Relaxed structures: Fm-3m Pb(100) on F-43m ZnS(100)

5 cells of Pb(100) on 4 of ZnS(100), with [031] along [01-1]; the film is strained by −3.2% and −3.2% in the plane and +5.7% along its normal. The learned potential PET-MAD placed the film on the substrate, for up to three pairs of terminations. DFT then relaxed up to 6 Å on each side of the interface, with the rest of the substrate held and the rest of the film rigid, and the same atoms of each slab alone.

The interface (Pb25S28Zn28), relaxed in r2SCAN+rVV10:
81
Lattice="0 7.595 0 -7.595 0 0 0 0 43.2" pbc="T T F"
Zn -5.702 1.901 6.634
Zn -1.904 5.698 6.634
S -3.593 1.901 6.83
S -0.215 1.901 6.835
S -7.39 5.699 6.83
S -4.012 5.699 6.835
Zn -3.8 0.003 8.221
Zn -0.002 0.001 8.221
Zn -3.799 3.799 8.221
Zn -0.002 3.801 8.221
S -5.698 0.018 9.573
S -5.699 3.783 9.571
S -1.901 3.815 9.573
S -1.901 7.58 9.571
Zn -5.696 1.901 10.933
Zn -1.898 1.899 10.911
Zn -5.696 5.696 10.911
Zn -1.898 5.698 10.933
S -3.798 1.899 12.255
S 0 1.899 12.255
S -3.798 5.696 12.255
S 0 5.696 12.255
Zn -3.798 0 13.597
Zn 0 0 13.597
Zn -3.798 3.798 13.597
Zn 0 3.798 13.597
S -5.696 0 14.94
S -1.899 0 14.94
S -5.696 3.798 14.94
S -1.899 3.798 14.94
Zn -5.696 1.899 16.283
Zn -1.899 1.899 16.283
Zn -5.696 5.696 16.283
Zn -1.899 5.696 16.283
S -3.798 1.899 17.625
S 0 1.899 17.625
S -3.798 5.696 17.625
S 0 5.696 17.625
Zn -3.796 0 18.965
Zn -0.001 0 18.977
Zn -3.796 3.797 18.971
Zn 0 3.797 18.963
S -5.689 0.001 20.311
S -5.702 3.791 20.305
S -1.892 3.797 20.309
S -1.906 7.591 20.318
Zn -5.66 5.691 21.645
Zn -5.636 1.899 21.661
Zn -1.929 1.901 21.657
Zn -1.962 5.689 21.666
S -7.582 1.841 22.987
S -3.782 2.051 23.046
S -3.821 5.508 23.044
S -0.004 5.773 22.977
Zn -3.784 7.573 23.831
Zn -7.554 3.811 24.124
Pb -7.502 0.004 25.123
Pb -4.62 1.479 26.249
Pb -1.601 3.16 26.312
Pb -5.824 4.546 26.251
Pb -2.764 6.281 26.272
Pb -6.845 2.327 28.624
Pb -0.565 5.377 28.642
Pb -2.135 0.801 28.717
Pb -5.275 6.904 28.701
Pb -3.718 3.86 28.758
Pb -7.487 0.062 31.181
Pb -4.449 1.581 31.181
Pb -1.411 3.1 31.181
Pb -5.968 4.619 31.181
Pb -2.93 6.138 31.181
Pb -2.172 0.818 33.906
Pb -6.729 2.337 33.906
Pb -3.691 3.856 33.906
Pb -0.653 5.375 33.906
Pb -5.21 6.894 33.906
Pb -7.487 0.059 36.418
Pb -4.449 1.578 36.418
Pb -1.411 3.097 36.418
Pb -5.968 4.616 36.418
Pb -2.93 6.135 36.418

The strained slab of Fm-3m Pb(100) alone (Pb25), relaxed in r2SCAN+rVV10:
25
Lattice="0 7.595 0 -7.595 0 0 0 0 24" pbc="T T F"
Pb -7.488 0.054 7.001
Pb -4.451 1.572 7.001
Pb -1.413 3.092 7.001
Pb -5.971 4.612 7.001
Pb -2.933 6.13 7.001
Pb -2.172 0.812 9.402
Pb -6.729 2.333 9.402
Pb -3.692 3.851 9.402
Pb -0.654 5.371 9.402
Pb -5.21 6.889 9.403
Pb -7.486 0.053 11.989
Pb -4.448 1.572 11.989
Pb -1.41 3.091 11.989
Pb -5.967 4.61 11.989
Pb -2.929 6.129 11.989
Pb -2.17 0.81 14.715
Pb -6.727 2.329 14.715
Pb -3.689 3.848 14.715
Pb -0.651 5.367 14.715
Pb -5.208 6.886 14.715
Pb -7.486 0.05 17.227
Pb -4.448 1.569 17.227
Pb -1.41 3.088 17.227
Pb -5.967 4.607 17.227
Pb -2.929 6.126 17.227

The interface (Pb25S28Zn28), relaxed in r2SCAN+rVV10:
81
Lattice="0 7.595 0 -7.595 0 0 0 0 44.8" pbc="T T F"
S -0.004 1.899 6.776
S -3.802 5.696 6.776
Zn -0.004 0.452 8.386
Zn -0.002 3.349 8.384
Zn -3.801 4.25 8.386
Zn -3.8 7.146 8.384
S -5.699 0.003 9.647
S -1.905 0.003 9.649
S -5.702 3.801 9.649
S -1.901 3.8 9.647
Zn -5.673 1.902 11.001
Zn -1.927 1.902 11.003
Zn -5.725 5.699 11.003
Zn -1.876 5.699 11.001
S -0.003 1.899 12.329
S -3.8 5.696 12.329
S -3.8 1.899 12.358
S -0.003 5.697 12.358
Zn -3.798 0 13.684
Zn 0 0 13.684
Zn -3.798 3.798 13.684
Zn 0 3.798 13.684
S -5.696 0 15.027
S -1.899 0 15.027
S -5.696 3.798 15.027
S -1.899 3.798 15.027
Zn -5.696 1.899 16.37
Zn -1.899 1.899 16.37
Zn -5.696 5.696 16.37
Zn -1.899 5.696 16.37
S -3.798 1.899 17.712
S 0 1.899 17.712
S -3.798 5.696 17.712
S 0 5.696 17.712
Zn -3.798 0 19.055
Zn 0 0 19.055
Zn -3.798 3.798 19.055
Zn 0 3.798 19.055
S -1.899 0.017 20.394
S -5.696 3.787 20.402
S -1.902 3.782 20.404
S -5.695 7.585 20.396
Zn -5.692 1.883 21.741
Zn -5.7 5.688 21.745
Zn -1.908 5.702 21.709
Zn -1.904 1.895 21.778
S -7.577 1.847 23.102
S -3.815 1.924 23.124
S -0.026 5.653 23.064
S -3.787 5.754 23.076
Zn -0.019 3.758 24.422
Zn -3.73 3.874 24.424
Zn -7.558 7.527 24.438
Zn -3.907 0.038 24.48
S -1.881 3.543 25.758
S -5.754 7.407 25.842
Pb -5.66 4.58 26.354
Pb -1.933 7.505 26.518
Pb -3.789 2.156 27.468
Pb -7.13 1.594 27.715
Pb -0.755 4.976 27.855
Pb -3.82 5.691 28.616
Pb -2.117 2.965 30.125
Pb -4.878 0.665 30.329
Pb -0.411 7.293 30.336
Pb -6.357 3.914 30.502
Pb -2.575 0.149 32.756
Pb -7.132 1.668 32.756
Pb -4.094 3.187 32.756
Pb -1.056 4.706 32.756
Pb -5.613 6.225 32.756
Pb -4.855 0.905 35.481
Pb -1.817 2.424 35.481
Pb -6.373 3.943 35.481
Pb -3.336 5.462 35.481
Pb -0.297 6.981 35.481
Pb -2.575 0.146 37.993
Pb -7.132 1.665 37.993
Pb -4.094 3.184 37.993
Pb -1.056 4.703 37.993
Pb -5.613 6.222 37.993
